Relaxed surfaces of FeCo2 (I4/mmm)

Miller indices refer to the conventional cell with roughly a = 2.8 Å, c = 8.5 Å. A slab's termination, or an adsorbate's site, needn't be the most stable one. Unless it was free, the lattice is the bulk crystal's, which may come from another functional.

A (103) slab (12 Co and 6 Fe atoms, net moment 39.9 μB), relaxed in r2SCAN:
18
Lattice="2.8199 0 0 -1.4099 5.9912 0 0 0 24.1342" pbc="T T F"
Fe 1.41 1.987 7.05
Co 1.41 5.968 7.124
Co 0 4.002 7.169
Co 0 2.008 9.035
Fe 1.41 0.018 9.057
Co 1.41 4.005 9.08
Co 0 0.02 11.062
Co 1.41 2.026 11.058
Fe 0 4.02 11.088
Fe 0 2.028 13.046
Co 1.41 0.036 13.072
Co 1.41 4.021 13.076
Fe 0 0.038 15.078
Co 1.41 2.042 15.054
Co 0 4.039 15.099
Co 1.41 0.079 17.01
Co 0 2.045 16.965
Fe 1.41 4.06 17.084

A (110) slab (12 Co and 6 Fe atoms, net moment 39.8 μB), relaxed in r2SCAN:
18
Lattice="3.9879 0 0 -1.9939 4.243 0 0 0 24.1097" pbc="T T F"
Fe 0 0 7.045
Co 1.994 1.434 7.148
Co 0 2.809 7.148
Fe 1.994 0 9.058
Co 0 1.4 9.051
Co 1.994 2.843 9.051
Fe 0 0 11.067
Co 1.994 1.411 11.053
Co 0 2.832 11.053
Fe 1.994 0 13.042
Co 0 1.411 13.057
Co 1.994 2.832 13.057
Fe 0 0 15.051
Co 1.994 1.4 15.059
Co 0 2.843 15.059
Co 0 1.434 16.961
Co 1.994 2.809 16.961
Fe 1.994 0 17.064

A (101) slab (8 Co and 4 Fe atoms, net moment 27 μB), relaxed in r2SCAN with the first 4 atoms held:
12
Lattice="2.8199 0 0 -1.4099 4.4711 0 0 0 23.95" pbc="T T F"
Co 1.41 0.002 10.634
Fe 1.41 2.693 11.528
Co 0 0.912 12.422
Co 0 3.584 13.31
Co 0 2.746 7.185
Co 1.41 0.917 7.921
Fe 1.41 3.586 8.846
Co 0 1.774 9.726
Fe 1.41 1.805 14.21
Co 1.41 4.463 15.121
Co 0 2.648 15.975
Fe 1.41 0.89 16.801

A (102) slab (36 Co and 18 Fe atoms, net moment 119.9 μB), relaxed in r2SCAN:
54
Lattice="2.8199 0 0 0 20.3783 0 0 0 24.7083" pbc="T T F"
Fe 0 20.363 7.153
Co 1.41 18.443 7.517
Co 1.41 8.324 7.613
Co 0 6.399 7.984
Co 0 16.5 7.962
Fe 1.41 4.327 8.216
Fe 1.41 14.488 8.238
Co 0 2.369 8.648
Co 0 12.523 8.687
Co 1.41 0.418 8.998
Co 1.41 10.555 8.952
Fe 0 18.806 9.421
Fe 0 8.636 9.461
Co 1.41 16.852 9.835
Co 1.41 6.673 9.862
Co 0 4.709 10.165
Co 0 14.883 10.183
Fe 1.41 2.756 10.559
Fe 1.41 12.932 10.566
Co 0 10.968 10.944
Co 0 0.796 10.97
Co 1.41 9.017 11.402
Co 1.41 19.202 11.365
Fe 0 7.064 11.808
Fe 0 17.25 11.802
Co 1.41 5.108 12.174
Co 1.41 15.304 12.169
Co 0 3.152 12.534
Co 0 13.335 12.539
Fe 1.41 1.196 12.9
Fe 1.41 11.388 12.906
Co 0 9.437 13.343
Co 0 19.621 13.306
Co 1.41 7.464 13.739
Co 1.41 17.67 13.764
Fe 0 5.504 14.149
Fe 0 15.707 14.142
Co 1.41 3.551 14.543
Co 1.41 13.755 14.525
Co 0 1.587 14.846
Co 0 11.787 14.873
Fe 1.41 20.002 15.247
Fe 1.41 9.833 15.287
Co 0 7.842 15.71
Co 0 18.083 15.756
Co 1.41 16.116 16.021
Co 1.41 5.891 16.06
Fe 0 3.934 16.492
Fe 0 14.151 16.47
Co 1.41 1.861 16.724
Co 1.41 12.139 16.746
Co 0 20.314 17.096
Co 0 10.195 17.192
Fe 1.41 8.276 17.556
